Relaxed point defects in Mg4Te3S (Pmm2)

Each is one defect in a periodic cell, named by the atoms that it adds and removes. Nearby atoms may have rearranged, and its site needn't be the most stable one. Unless it was free, the lattice is the bulk crystal's, which may come from another functional.

One S vacancy (Mg24S5Te18, charge +2), relaxed in r2SCAN+rVV10:
47
Lattice="0 8.8913 -6.1707 0 8.8913 6.1707 13.2403 0 0" pbc="T T T"
Te 2.207 8.73 -4.69
Te 6.693 8.917 -4.517
Te 10.967 8.914 -4.517
Mg 2.209 6.384 -3.183
Mg 6.644 6.478 -3.196
Mg 11.02 6.476 -3.195
Mg 6.689 11.3 -3.125
Mg 10.96 11.295 -3.123
Mg 2.202 10.53 -2.694
Te 0.007 2.271 -1.527
Te 4.407 2.281 -1.519
Te 8.829 2.391 -1.499
Te 8.83 6.5 -1.493
Te 0.012 6.607 -1.518
Te 4.409 6.62 -1.523
Te 4.475 11.268 -1.488
Te 13.172 11.262 -1.48
Te 4.483 15.412 -1.478
Te 13.174 15.405 -1.486
Te 8.824 11.26 -1.413
Te 8.827 15.417 -1.408
Mg 12.444 4.438 -0.145
Mg 5.197 4.451 -0.138
Mg 8.825 8.865 -0.092
Mg 4.555 8.931 -0.007
Mg 13.1 8.92 -0.006
Mg 13.103 17.744 -0.009
Mg 4.554 17.752 -0.003
Mg 8.824 4.444 0.358
Mg 0.004 13.336 0.366
Mg 4.413 13.337 0.367
Mg 8.828 13.337 0.406
Te 2.208 9.048 1.479
S 2.209 13.335 1.538
S 6.595 13.339 1.59
S 11.061 13.337 1.588
S 6.753 4.45 1.666
S 10.896 4.443 1.665
Te 6.69 8.872 1.655
Te 10.961 8.865 1.653
Mg 6.692 6.49 3.049
Mg 10.96 6.484 3.047
Mg 6.639 11.309 2.977
Mg 11.016 11.304 2.97
Mg 2.209 11.394 2.987
Mg 2.209 7.247 3.479
Mg 8.83 8.921 6.081

One S vacancy (Mg24S5Te18, charge -2), relaxed in r2SCAN+rVV10:
47
Lattice="0 8.8913 -6.1707 0 8.8913 6.1707 13.2403 0 0" pbc="T T T"
Te 6.523 8.835 -4.569
Te 2.262 8.919 -4.488
Te 10.983 9.001 -4.539
Mg 2.593 11.681 -3.541
Mg 11.048 6.501 -3.252
Mg 6.518 6.434 -3.073
Mg 2.209 6.46 -3.126
Mg 6.542 11.279 -3.126
Mg 11.069 11.423 -3.094
Te 0.213 11.362 -1.672
Te 4.215 15.326 -1.661
Te 4.454 2.295 -1.568
Te 8.812 2.345 -1.546
Te 8.835 6.542 -1.544
Te 13.188 6.592 -1.546
Te 8.82 11.223 -1.462
Te 8.845 15.456 -1.463
Te 4.425 11.13 -1.359
Te 0.001 15.545 -1.353
Te 0.05 2.535 -1.332
Te 4.351 6.352 -1.322
Mg 0.088 8.999 -0.179
Mg 8.77 0.03 -0.02
Mg 4.373 8.775 0.043
Mg 8.883 8.861 -0.027
Mg 0.039 0.118 0.05
Mg 8.83 4.444 0.311
Mg 0.026 13.344 0.297
Mg 4.387 13.332 0.297
Mg 8.826 13.34 0.347
Mg 4.386 4.133 0.654
Mg 0.039 4.741 0.664
S 6.751 4.383 1.623
S 10.913 4.509 1.62
Te 6.669 8.781 1.622
Te 11.128 8.949 1.594
S 2.204 13.338 1.591
S 11.048 13.308 1.567
S 6.604 13.366 1.568
Te 2.146 8.862 1.669
Mg 1.831 6.099 2.636
Mg 6.602 11.276 2.912
Mg 11.126 6.504 3.043
Mg 2.192 11.316 3.033
Mg 6.593 6.363 3.077
Mg 11.125 11.343 3.091
Mg 4.321 8.797 6.003

One Te vacancy (Mg24S6Te17, charge +2), relaxed in r2SCAN+rVV10:
47
Lattice="0 8.8913 -6.1707 0 8.8913 6.1707 13.2403 0 0" pbc="T T T"
Mg 8.824 8.891 -6.088
Te 6.543 8.892 -4.507
Te 11.106 8.892 -4.508
Mg 6.668 6.422 -3.175
Mg 10.987 6.423 -3.176
Mg 6.669 11.362 -3.177
Mg 10.985 11.362 -3.178
Mg 2.21 5.832 -2.765
Mg 2.207 11.959 -2.763
Te 0.046 2.437 -1.491
Te 4.372 2.436 -1.491
Te 4.47 6.558 -1.496
Te 8.827 6.585 -1.476
Te 13.188 6.559 -1.5
Te 4.469 11.228 -1.504
Te 8.827 11.199 -1.479
Te 13.185 11.229 -1.506
Te 0.046 15.347 -1.488
Te 4.369 15.347 -1.489
Te 8.829 2.319 -1.43
Te 8.828 15.465 -1.428
Mg 4.472 8.895 -0.045
Mg 8.827 8.892 0.044
Mg 13.18 8.895 -0.046
Mg 8.829 4.474 0.308
Mg 8.829 13.309 0.308
Mg 4.471 4.498 0.392
Mg 13.186 4.5 0.39
Mg 4.472 13.283 0.391
Mg 13.186 13.282 0.391
S 2.207 4.566 1.54
Te 2.206 8.894 1.506
S 2.209 13.219 1.542
S 6.653 4.462 1.574
S 11.004 4.463 1.574
S 6.654 13.323 1.575
S 11.004 13.323 1.575
Te 6.599 8.891 1.708
Te 11.054 8.892 1.711
Mg 6.649 6.421 3.047
Mg 11.008 6.422 3.048
Mg 2.208 6.592 2.956
Mg 2.21 11.195 2.958
Mg 6.65 11.361 3.045
Mg 11.009 11.362 3.046
Mg 5.019 8.891 5.613
Mg 12.633 8.893 5.613

One Te vacancy (Mg24S6Te17, charge -2), relaxed in r2SCAN+rVV10:
47
Lattice="0 8.8913 -6.1707 0 8.8913 6.1707 13.2403 0 0" pbc="T T T"
Mg 3.837 8.552 -5.594
Mg 0.583 9.236 -5.587
Te 6.563 8.847 -4.573
Te 11.094 8.938 -4.576
Mg 2.471 6.64 -3.654
Mg 1.945 11.147 -3.654
Mg 6.555 6.43 -3.169
Mg 11.077 6.503 -3.177
Mg 6.581 11.282 -3.177
Mg 11.111 11.351 -3.169
Te 0.188 6.615 -1.718
Te 4.233 11.171 -1.718
Te 13.196 2.32 -1.482
Te 8.817 2.357 -1.493
Te 4.383 6.485 -1.481
Te 8.833 6.53 -1.516
Te 0.038 11.301 -1.478
Te 8.827 11.255 -1.524
Te 8.833 15.427 -1.489
Te 4.452 15.463 -1.484
Te 4.31 2.123 -1.23
Te 0.1 15.663 -1.228
Mg 0.044 8.892 -0.122
Mg 4.373 8.893 -0.123
Mg 8.827 8.894 -0.074
Mg 0.064 4.522 0.208
Mg 4.349 13.262 0.207
Mg 4.38 4.428 0.372
Mg 8.894 4.462 0.365
Mg 8.763 13.317 0.364
Mg 0.034 13.357 0.372
S 6.667 4.435 1.568
S 11.118 4.528 1.597
S 2.166 4.592 1.563
Te 11.056 8.843 1.582
Te 2.208 8.895 1.624
Te 6.599 8.94 1.582
S 2.249 13.198 1.564
S 6.539 13.254 1.596
S 10.987 13.349 1.572
Mg 6.6 6.475 2.977
Mg 11.051 11.307 2.976
Mg 2.194 6.487 3.111
Mg 2.215 11.301 3.113
Mg 11.183 6.491 3.164
Mg 6.468 11.291 3.162
Mg 8.827 8.892 6.156

One Te vacancy (Mg24S6Te17, charge -1, atomic moments summing to 0.2 μB), relaxed in r2SCAN+rVV10:
47
Lattice="0 8.8913 -6.1707 0 8.8913 6.1707 13.2403 0 0" pbc="T T T"
Mg 3.877 8.701 -5.706
Mg 0.547 9.077 -5.7
Te 6.539 8.851 -4.578
Te 11.121 8.935 -4.582
Mg 2.355 6.642 -3.564
Mg 2.06 11.152 -3.556
Mg 6.592 6.419 -3.177
Mg 11.074 6.491 -3.194
Mg 6.581 11.296 -3.192
Mg 11.068 11.363 -3.18
Te 0.152 6.62 -1.685
Te 4.269 11.163 -1.679
Te 4.365 6.51 -1.551
Te 8.814 2.364 -1.467
Te 8.843 6.54 -1.526
Te 8.816 11.244 -1.531
Te 0.046 11.274 -1.545
Te 8.839 15.42 -1.463
Te 0.002 2.306 -1.412
Te 4.412 15.475 -1.418
Te 4.33 2.16 -1.277
Te 0.078 15.624 -1.279
Mg 0.034 8.908 -0.106
Mg 4.382 8.874 -0.105
Mg 8.828 8.894 -0.065
Mg 0.046 4.542 0.231
Mg 4.367 13.244 0.234
Mg 4.38 4.448 0.323
Mg 0.033 13.339 0.324
Mg 8.861 4.487 0.368
Mg 8.795 13.292 0.367
S 2.182 4.542 1.559
S 6.621 4.469 1.577
S 11.097 4.54 1.591
Te 2.208 8.893 1.628
Te 6.597 8.901 1.595
Te 11.059 8.885 1.596
S 2.232 13.248 1.563
S 6.56 13.244 1.591
S 11.033 13.315 1.58
Mg 6.592 6.475 3.046
Mg 11.065 11.309 3.048
Mg 2.198 6.466 3.099
Mg 11.142 6.512 3.133
Mg 2.213 11.321 3.1
Mg 6.509 11.272 3.133
Mg 8.828 8.893 6.156

One Mg vacancy (Mg23S6Te18, charge -2), relaxed in r2SCAN+rVV10:
47
Lattice="0 8.8913 -6.1707 0 8.8913 6.1707 13.2403 0 0" pbc="T T T"
Te 2.18 8.897 -4.555
Te 6.62 8.943 -4.555
Te 11.059 8.894 -4.555
Mg 6.619 6.483 -3.179
Mg 2.217 11.383 -3.201
Mg 11.022 11.381 -3.203
Mg 2.085 6.47 -3.113
Mg 11.152 6.467 -3.112
Mg 6.619 11.35 -3.1
Te 4.408 2.357 -1.54
Te 8.829 2.354 -1.54
Te 4.408 6.539 -1.537
Te 8.828 6.538 -1.536
Te -0.001 11.234 -1.507
Te 13.238 15.449 -1.501
Te -0.001 2.514 -1.388
Te -0.001 6.389 -1.384
Te 4.404 11.22 -1.445
Te 8.834 11.219 -1.447
Te 4.402 15.459 -1.444
Te 8.834 15.455 -1.445
Mg 13.238 8.797 -0.152
Mg 4.386 0.046 -0.032
Mg 4.385 8.851 -0.031
Mg 8.853 8.851 -0.031
Mg 4.445 4.447 0.341
Mg 8.786 4.445 0.341
Mg -0.001 13.34 0.312
Mg 4.383 13.34 0.356
Mg 8.856 13.337 0.356
S 2.435 4.449 1.625
S 6.617 4.447 1.603
S 10.798 4.447 1.624
Te 6.619 8.842 1.618
Te 2.178 8.893 1.616
Te 11.059 8.891 1.616
S 2.189 13.341 1.581
S 6.619 13.339 1.568
S 11.05 13.339 1.581
Mg 2.213 6.407 2.97
Mg 11.023 6.404 2.969
Mg 6.619 11.303 2.991
Mg 6.618 6.434 3.072
Mg 2.085 11.321 3.056
Mg 11.153 11.318 3.057
Mg -0.001 8.997 6.02
Mg 8.854 8.933 6.137

One interstitial S atom (Mg24S7Te18, charge -2), relaxed in r2SCAN+rVV10:
49
Lattice="0 8.8913 -6.1707 0 8.8913 6.1707 13.2403 0 0" pbc="T T T"
Te 2.236 8.953 -4.561
Te 6.488 8.667 -4.495
Te 11.224 8.66 -4.489
Mg 2.227 6.477 -3.263
Mg 6.918 11.327 -3.275
Mg 10.828 11.343 -3.277
Mg 6.595 6.345 -3.087
Mg 11.104 6.34 -3.083
Mg 2.243 11.346 -3.091
Te 4.544 11.258 -1.575
Te 13.18 11.259 -1.572
Te 4.452 2.347 -1.52
Te 13.223 2.353 -1.51
Te 0.113 6.496 -1.496
Te 4.346 6.497 -1.502
Te 8.848 6.46 -1.459
Te 0.106 15.454 -1.496
Te 4.365 15.454 -1.503
Te 8.858 15.575 -1.396
Te 8.864 11.26 -1.149
Mg 0.015 8.899 -0.153
Mg 4.424 8.9 -0.16
Mg 8.845 8.818 0.014
Mg 8.857 0.283 0.164
Mg 8.802 4.265 0.317
Mg 0.034 13.329 0.273
Mg 4.409 13.329 0.266
Mg 4.398 4.447 0.353
Mg 0.072 4.453 0.365
Mg 8.843 13.447 0.419
S 8.876 2.278 1.545
Te 2.226 8.936 1.544
S 2.225 13.309 1.535
S 6.553 13.346 1.531
S 11.13 13.34 1.54
S 2.241 4.424 1.587
S 6.465 4.595 1.592
S 11.256 4.606 1.599
Te 6.556 8.797 1.57
Te 11.126 8.808 1.584
Mg 6.58 11.27 2.826
Mg 2.233 6.486 2.928
Mg 11.079 11.275 2.855
Mg 2.214 11.328 3.031
Mg 6.643 6.463 3.101
Mg 11.075 6.466 3.099
Te 8.816 11.221 4.293
Mg 0.036 8.89 6.122
Mg 4.431 8.889 6.121

One interstitial Te atom (Mg24S6Te19, charge -2), relaxed in r2SCAN+rVV10:
49
Lattice="0 8.8913 -6.1707 0 8.8913 6.1707 13.2403 0 0" pbc="T T T"
Mg 4.444 9.045 -6.055
Mg 8.805 9.095 -6.026
Te 2.158 9.038 -4.549
Te 11.106 9.117 -4.547
Te 6.61 9.071 -4.362
Mg 11.06 6.578 -3.403
Mg 2.287 6.527 -3.323
Mg 6.649 6.484 -3.236
Mg 10.802 11.603 -3.185
Mg 2.276 11.429 -3.065
Mg 6.584 11.524 -2.908
Te 8.922 6.546 -1.674
Te 0.043 6.586 -1.747
Te 4.437 2.336 -1.572
Te 4.438 6.495 -1.573
Te 13.163 11.236 -1.501
Te 13.172 15.378 -1.503
Te 4.336 11.043 -1.2
Te 4.341 15.565 -1.189
Te 8.811 11.018 -1.136
Te 8.819 15.604 -1.131
Mg 9.837 4.419 -0.153
Mg 0.339 4.413 -0.087
Mg 0.002 8.832 -0.133
Mg 4.444 8.676 0.119
Mg 8.809 8.632 0.152
Mg 4.214 4.416 0.276
Mg 0.023 13.308 0.318
Mg 4.41 13.303 0.364
Mg 8.837 13.31 0.384
S 11.757 4.417 1.369
S 2.085 4.411 1.511
Te 11.115 8.609 1.628
Te 2.159 8.679 1.628
S 2.211 13.304 1.574
S 6.609 13.31 1.598
S 11.076 13.312 1.559
Te 6.611 8.656 1.814
Te 8.552 4.413 2.169
S 5.183 4.426 2.394
Mg 2.287 11.192 2.85
Mg 11.056 11.154 2.763
Mg 6.65 11.248 2.935
Mg 10.813 6.124 2.986
Mg 2.29 6.282 3.106
Mg 6.591 6.209 3.267
Te 0.04 11.135 4.418
Te 8.925 11.184 4.495
Mg 13.236 8.892 6.037

One interstitial Te atom (Mg24S6Te19, charge -1, atomic moments summing to 0.6 μB), relaxed in r2SCAN+rVV10:
49
Lattice="0 8.8913 -6.1707 0 8.8913 6.1707 13.2403 0 0" pbc="T T T"
Mg 4.425 8.99 -6.092
Te 2.165 8.979 -4.538
Te 11.114 9.075 -4.549
Te 6.618 9.009 -4.433
Mg 11.102 6.555 -3.374
Mg 2.253 6.489 -3.268
Mg 6.638 6.462 -3.233
Mg 10.827 11.491 -3.141
Mg 2.183 11.339 -3.038
Mg 6.596 11.379 -2.912
Te 8.93 6.574 -1.707
Te 4.431 2.314 -1.561
Te 0.036 6.522 -1.644
Te 4.432 6.518 -1.564
Te 13.135 11.215 -1.468
Te 13.144 15.398 -1.46
Te 4.326 11.095 -1.276
Te 4.329 15.517 -1.267
Te 8.819 11.057 -1.18
Te 8.825 15.552 -1.181
Mg 9.845 4.421 -0.266
Mg 0.01 8.816 -0.117
Mg 8.838 0.166 0.108
Mg 0.319 4.416 0.129
Mg 4.425 8.732 0.079
Mg 8.833 8.659 0.112
Mg 4.195 4.418 0.216
Mg 0.028 13.304 0.329
Mg 4.404 13.303 0.366
Mg 8.845 13.304 0.412
S 11.61 4.422 1.497
S 2.178 4.416 1.64
Te 2.163 8.747 1.632
Te 11.112 8.65 1.624
S 2.209 13.305 1.576
S 6.603 13.307 1.584
S 11.087 13.307 1.566
Te 6.613 8.721 1.746
Te 8.408 4.416 1.97
S 5.523 4.426 2.17
Mg 11.1 11.171 2.8
Mg 2.254 11.234 2.906
Mg 6.64 11.267 2.947
Mg 10.841 6.24 3.035
Mg 2.19 6.385 3.133
Mg 6.601 6.353 3.263
Te 0.035 11.2 4.527
Te 8.932 11.151 4.472
Mg 0.013 8.908 6.056

One interstitial Mg atom (Mg25S6Te18, charge +1, atomic moments summing to 0.2 μB), relaxed in r2SCAN+rVV10:
49
Lattice="0 8.8913 -6.1707 0 8.8913 6.1707 13.2403 0 0" pbc="T T T"
Te 6.583 8.999 -4.635
Te 11.08 8.998 -4.63
Te 2.211 8.888 -4.531
Mg 6.723 6.39 -3.302
Mg 10.931 6.384 -3.307
Mg 2.21 11.366 -3.22
Mg 6.52 11.457 -3.15
Mg 2.208 6.441 -3.138
Mg 8.83 8.828 -3.062
Mg 11.137 11.453 -3.145
Te 4.502 6.563 -1.589
Te 13.151 6.556 -1.593
Te 8.829 15.403 -1.591
Te 0.034 2.387 -1.49
Te 4.38 2.391 -1.487
Te 8.828 2.466 -1.472
Te 0.051 11.237 -1.5
Te 4.369 11.24 -1.501
Te 8.827 11.218 -1.526
Te 4.421 15.421 -1.483
Te 13.237 15.419 -1.481
Te 8.827 6.622 -1.369
Mg 0.024 8.867 -0.096
Mg 4.39 8.873 -0.094
Mg 8.825 8.938 0.241
Mg 0.033 4.511 0.287
Mg 4.385 4.515 0.289
Mg 0.051 13.316 0.328
Mg 4.367 13.318 0.327
Mg 8.83 4.481 0.477
Mg 8.828 13.638 0.534
S 2.209 4.496 1.54
S 6.572 4.497 1.548
S 11.087 4.49 1.548
S 6.567 13.265 1.52
S 11.089 13.256 1.518
Te 2.207 8.87 1.597
S 2.21 13.344 1.577
Te 11.126 8.945 1.665
Te 6.525 8.957 1.67
Mg 2.208 6.463 3.024
Mg 6.59 6.5 2.974
Mg 11.069 6.492 2.975
Mg 2.208 11.318 2.969
Mg 6.593 11.366 3.063
Mg 11.062 11.354 3.059
Mg 8.832 8.89 5.947
Mg 0.136 8.907 6.021
Mg 4.284 8.909 6.02

S in place of one Mg atom (Mg23S7Te18, charge +2), relaxed in r2SCAN+rVV10:
48
Lattice="0 8.8913 -6.1707 0 8.8913 6.1707 13.2403 0 0" pbc="T T T"
S 13.236 8.892 -6.147
Te 2.155 8.882 -4.567
Te 6.614 8.886 -4.556
Te 11.079 8.88 -4.572
Mg 6.612 6.411 -3.224
Mg 2.196 11.448 -3.16
Mg 6.612 11.362 -3.227
Mg 11.017 11.449 -3.164
Mg 2.198 6.316 -3.148
Mg 11.038 6.317 -3.148
Te 4.41 6.581 -1.558
Te 8.821 6.583 -1.568
Te 4.405 11.195 -1.569
Te 8.814 11.194 -1.564
Te 13.238 6.485 -1.517
Te 13.223 11.311 -1.547
Te 8.814 15.383 -1.451
Te 4.409 2.392 -1.448
Te 8.818 2.39 -1.444
Te 13.233 2.357 -1.381
Te 4.4 15.386 -1.449
Te 13.226 15.424 -1.362
Mg 4.433 8.891 -0.052
Mg 8.791 8.887 -0.053
Mg 13.234 8.904 -0.12
Mg 4.411 4.531 0.328
Mg 8.812 4.535 0.323
Mg 4.414 13.244 0.322
Mg 8.814 13.244 0.324
Mg 13.231 4.535 0.448
Mg 13.233 13.235 0.453
S 6.612 4.499 1.545
S 6.613 13.277 1.545
S 2.195 4.541 1.591
S 11.025 4.544 1.589
Te 2.175 8.887 1.576
Te 6.611 8.888 1.642
Te 11.05 8.889 1.574
S 2.2 13.23 1.591
S 11.028 13.229 1.592
Mg 2.243 6.538 3.042
Mg 6.606 6.458 3.036
Mg 10.97 6.541 3.04
Mg 2.255 11.233 3.04
Mg 10.971 11.233 3.043
Mg 6.614 11.319 3.036
Mg 4.477 8.889 6.031
Mg 8.751 8.884 6.031

S in place of one Mg atom (Mg23S7Te18, charge -2), loosely relaxed in r2SCAN+rVV10:
48
Lattice="0 8.8913 -6.1707 0 8.8913 6.1707 13.2403 0 0" pbc="T T T"
Mg 0.096 8.899 -6.039
Te 6.619 8.893 -4.572
Te 11.011 8.907 -4.487
Te 2.213 8.909 -4.356
Mg 2.194 6.44 -3.173
Mg 6.654 6.449 -3.228
Mg 11.061 6.448 -3.131
Mg 6.506 11.25 -3
Mg 11.1 11.327 -3.022
Te 4.494 6.546 -1.572
Te 4.457 2.212 -1.511
Te 8.844 2.313 -1.513
Te 8.823 6.476 -1.484
Te 0.067 11.21 -1.456
Te 4.235 11.187 -1.531
Te 4.362 15.36 -1.457
Te 0.015 2.328 -1.412
Te 13.214 6.481 -1.441
Te 8.812 11.188 -1.443
Te 8.8 15.397 -1.432
Te 13.199 15.486 -1.367
Mg 0.046 8.887 -0.051
Mg 4.347 8.905 -0.068
Mg 8.843 8.826 -0.025
Mg 4.276 17.679 0.065
Mg 4.786 4.374 0.167
Mg 4.4 13.188 0.302
Mg 0.007 13.266 0.322
Mg 8.869 4.382 0.367
Mg 8.842 13.275 0.378
Mg 0.003 4.395 0.491
S 2.607 5.09 0.885
Te 6.607 8.785 1.599
Te 11.047 8.835 1.642
S 2.206 13.287 1.61
S 6.632 13.269 1.585
S 11.035 13.304 1.618
S 6.746 4.359 1.662
S 10.966 4.422 1.652
Te 2.19 8.856 1.715
S 1.49 3.923 2.373
Mg 2.123 6.268 3.028
Mg 6.631 11.222 2.978
Mg 2.196 11.3 3.049
Mg 11.098 11.277 3.037
Mg 6.571 6.394 3.071
Mg 11.043 6.423 3.095
Mg 8.845 8.879 6.154

S in place of one Mg atom (Mg23S7Te18, charge -4), relaxed in r2SCAN+rVV10:
48
Lattice="0 8.8913 -6.1707 0 8.8913 6.1707 13.2403 0 0" pbc="T T T"
Te 6.608 9.042 -4.657
Te 2.21 9.082 -4.488
Te 11.028 9.107 -4.488
Mg 6.615 6.555 -3.378
Mg 11.161 6.552 -3.258
Mg 1.825 11.694 -3.265
Mg 11.371 11.728 -3.262
Mg 2.07 6.533 -3.247
Mg 6.595 11.424 -3.109
Te 4.424 6.582 -1.716
Te 8.811 6.597 -1.723
Te 0.009 2.52 -1.509
Te 13.228 6.377 -1.515
Te 4.324 11.189 -1.464
Te 8.884 11.205 -1.473
Te 4.352 15.46 -1.476
Te 8.907 15.485 -1.451
Te 13.223 11.016 -1.184
Te 0.011 15.646 -1.177
Mg 4.341 8.825 -0.068
Mg 8.906 8.84 -0.076
Mg 0 0.286 0.015
Mg 4.648 4.438 0.042
Mg 8.586 4.461 0.046
Mg 13.238 8.6 0.028
Mg -0.001 13.329 0.31
Mg 4.382 13.329 0.274
Mg 8.856 13.339 0.275
S 6.613 4.449 1.479
Te 6.628 8.743 1.514
S 6.619 13.337 1.493
S 2.212 13.33 1.562
S 11.026 13.34 1.562
Te 2.212 8.679 1.694
Te 11.027 8.703 1.699
S 3.151 4.415 1.764
S 10.052 4.484 1.797
S 13.23 4.445 2.381
Mg 6.626 11.23 2.795
Mg 1.856 6.056 2.909
Mg 11.404 6.089 2.917
Mg 2.079 11.234 2.922
Mg 11.166 11.254 2.934
Mg 6.644 6.363 3.063
Te 4.431 11.188 4.447
Te 8.813 11.207 4.462
Mg 4.335 8.938 6.085
Mg 8.892 8.961 6.105

S in place of one Mg atom (Mg23S7Te18, charge +1, atomic moments summing to 0.6 μB), relaxed in r2SCAN+rVV10:
48
Lattice="0 8.8913 -6.1707 0 8.8913 6.1707 13.2403 0 0" pbc="T T T"
S 13.232 8.608 -5.765
Te 6.614 8.888 -4.603
Te 2.183 8.897 -4.439
Te 11.04 8.893 -4.435
Mg 6.612 6.433 -3.221
Mg 6.611 11.342 -3.224
Mg 2.198 6.33 -3.117
Mg 11.03 6.327 -3.116
Mg 2.184 11.487 -3.13
Mg 11.034 11.485 -3.133
Te 4.412 11.22 -1.554
Te 8.808 11.217 -1.553
Te 13.234 2.333 -1.455
Te 4.396 2.379 -1.487
Te 8.832 2.376 -1.487
Te 13.235 6.513 -1.498
Te 4.424 6.561 -1.535
Te 8.802 6.556 -1.538
Te 13.228 11.263 -1.51
Te 4.389 15.409 -1.479
Te 8.834 15.407 -1.48
Te 13.231 15.375 -1.509
Mg 4.418 8.894 -0.064
Mg 8.804 8.889 -0.067
Mg 13.231 8.888 -0.078
Mg 13.232 4.439 0.338
Mg 4.419 4.488 0.319
Mg 8.804 4.486 0.318
Mg 4.41 13.287 0.318
Mg 8.816 13.286 0.318
Mg 13.233 13.312 0.363
S 2.204 4.514 1.545
S 11.018 4.515 1.546
S 6.612 13.298 1.545
S 6.612 4.484 1.557
Te 2.198 8.916 1.579
Te 6.613 8.893 1.618
Te 11.023 8.914 1.577
S 2.202 13.293 1.556
S 11.024 13.291 1.556
Mg 2.219 6.522 2.987
Mg 6.611 6.47 3.029
Mg 11.004 6.522 2.987
Mg 2.181 11.302 3.03
Mg 6.615 11.316 3.023
Mg 11.046 11.299 3.03
Mg 4.401 8.898 6.041
Mg 8.825 8.895 6.042

S in place of one Mg atom (Mg23S7Te18, charge -1, atomic moments summing to 0.6 μB), loosely relaxed in r2SCAN+rVV10:
48
Lattice="0 8.8913 -6.1707 0 8.8913 6.1707 13.2403 0 0" pbc="T T T"
Mg 0.108 8.947 -6.01
Te 6.637 8.851 -4.568
Te 11.026 8.909 -4.488
Te 2.253 8.926 -4.335
Mg 2.209 6.428 -3.159
Mg 6.628 6.405 -3.224
Mg 11.038 6.439 -3.148
Mg 6.542 11.22 -3.055
Mg 11.053 11.343 -3.096
Te 4.242 11.142 -1.574
Te 4.457 2.191 -1.503
Te 8.84 2.316 -1.506
Te 4.476 6.489 -1.528
Te 8.81 6.473 -1.501
Te 13.21 6.486 -1.47
Te 0.03 11.225 -1.465
Te 4.386 15.346 -1.459
Te 0.019 2.339 -1.409
Te 8.817 11.183 -1.442
Te 8.829 15.396 -1.433
Te 0 15.527 -1.347
Mg 0.062 8.851 -0.052
Mg 4.378 8.861 -0.07
Mg 8.847 8.813 -0.036
Mg 4.319 17.665 0.061
Mg 4.793 4.324 0.2
Mg 4.369 13.175 0.286
Mg 0.01 13.318 0.344
Mg 8.86 4.398 0.354
Mg 8.828 13.278 0.374
Mg 13.182 4.419 0.452
S 2.567 4.984 0.959
S 10.955 4.465 1.644
Te 6.617 8.789 1.598
Te 11.065 8.862 1.627
S 6.601 13.245 1.559
S 2.207 13.283 1.605
S 11.038 13.299 1.602
S 6.75 4.356 1.67
Te 2.21 8.869 1.688
S 1.343 4.026 2.465
Mg 2.159 6.361 3.047
Mg 6.633 11.223 2.982
Mg 11.087 11.29 3.048
Mg 6.607 6.399 3.072
Mg 11.072 6.458 3.106
Mg 2.203 11.307 3.066
Mg 8.858 8.877 6.144

S in place of one Mg atom (Mg23S7Te18, charge -3, atomic moments summing to 0.6 μB), relaxed in r2SCAN+rVV10:
48
Lattice="0 8.8913 -6.1707 0 8.8913 6.1707 13.2403 0 0" pbc="T T T"
Te 6.611 9.014 -4.69
Te 2.208 9.058 -4.481
Te 11.019 9.075 -4.483
Mg 6.616 6.547 -3.374
Mg 2.084 6.511 -3.23
Mg 11.146 6.526 -3.237
Mg 1.937 11.638 -3.199
Mg 11.288 11.658 -3.21
Mg 6.609 11.364 -3.115
Te 4.432 6.571 -1.706
Te 8.801 6.584 -1.71
Te 0.004 2.535 -1.501
Te 13.231 6.355 -1.5
Te 4.326 11.21 -1.499
Te 8.897 11.222 -1.505
Te 4.341 15.446 -1.498
Te 8.906 15.461 -1.49
Te 13.226 11.001 -1.187
Te 0.007 15.654 -1.179
Mg 4.329 8.828 -0.099
Mg 8.914 8.841 -0.102
Mg 13.234 0.314 0.041
Mg 13.235 8.572 0.049
Mg 4.67 4.434 0.064
Mg 8.561 4.455 0.071
Mg 4.387 13.328 0.282
Mg 8.849 13.336 0.28
Mg 13.238 13.325 0.322
S 2.887 4.428 1.537
S 10.343 4.463 1.543
Te 6.623 8.771 1.48
S 2.215 13.331 1.549
S 6.618 13.335 1.482
S 11.021 13.34 1.549
S 6.613 4.448 1.554
Te 2.216 8.714 1.688
Te 11.019 8.731 1.696
S 0.006 4.475 2.668
Mg 6.623 11.235 2.799
Mg 2.09 11.258 2.936
Mg 11.148 11.275 2.946
Mg 1.965 6.14 2.959
Mg 11.289 6.158 2.962
Mg 6.628 6.421 3.057
Te 4.435 11.194 4.459
Te 8.803 11.211 4.469
Mg 4.319 8.941 6.071
Mg 8.905 8.954 6.076

Mg in place of one S atom (Mg25S5Te18, charge +4), relaxed in r2SCAN+rVV10:
48
Lattice="0 8.8913 -6.1707 0 8.8913 6.1707 13.2403 0 0" pbc="T T T"
Te 2.216 9.222 -4.693
Te 10.938 9.05 -4.456
Te 6.64 8.926 -4.39
Mg 2.311 6.81 -3.513
Mg 10.995 6.588 -3.256
Mg 6.77 6.478 -3.141
Mg 6.657 11.294 -2.97
Mg 11.061 11.372 -2.977
Mg 2.26 10.815 -2.513
Mg 2.205 4.439 -1.635
Te 0.138 6.598 -1.646
Te 0.031 2.456 -1.547
Te 4.377 6.419 -1.533
Te 8.684 2.483 -1.314
Te 8.955 6.409 -1.306
Te 8.862 11.236 -1.347
Te 8.792 15.442 -1.348
Te 4.54 11.193 -1.188
Te 13.207 11.29 -1.234
Te 4.451 15.386 -1.228
Te 13.118 15.481 -1.186
Mg 5.879 4.246 -0.527
Mg 11.799 4.627 -0.512
Mg 8.761 0.035 0.011
Mg 4.563 0.054 0.031
Mg 13.093 8.839 0.024
Mg 8.889 8.857 0.01
Mg 13.079 0.156 0.062
Mg 4.574 8.732 0.057
Mg 8.825 13.34 0.419
Mg 4.467 13.306 0.597
Mg 13.183 13.367 0.596
Mg 8.828 4.446 0.78
Te 2.197 8.556 1.473
Te 6.713 8.73 1.712
S 6.673 13.319 1.717
S 10.976 13.358 1.717
S 6.623 4.402 1.752
S 11.032 4.486 1.756
Te 11.014 8.856 1.774
S 2.205 13.336 1.848
Mg 2.106 10.971 2.644
Mg 6.649 11.192 2.904
Mg 10.873 11.305 3.023
Mg 6.592 6.406 3.191
Mg 11.001 6.492 3.2
Mg 2.159 6.982 3.667
Te 4.274 11.177 4.519
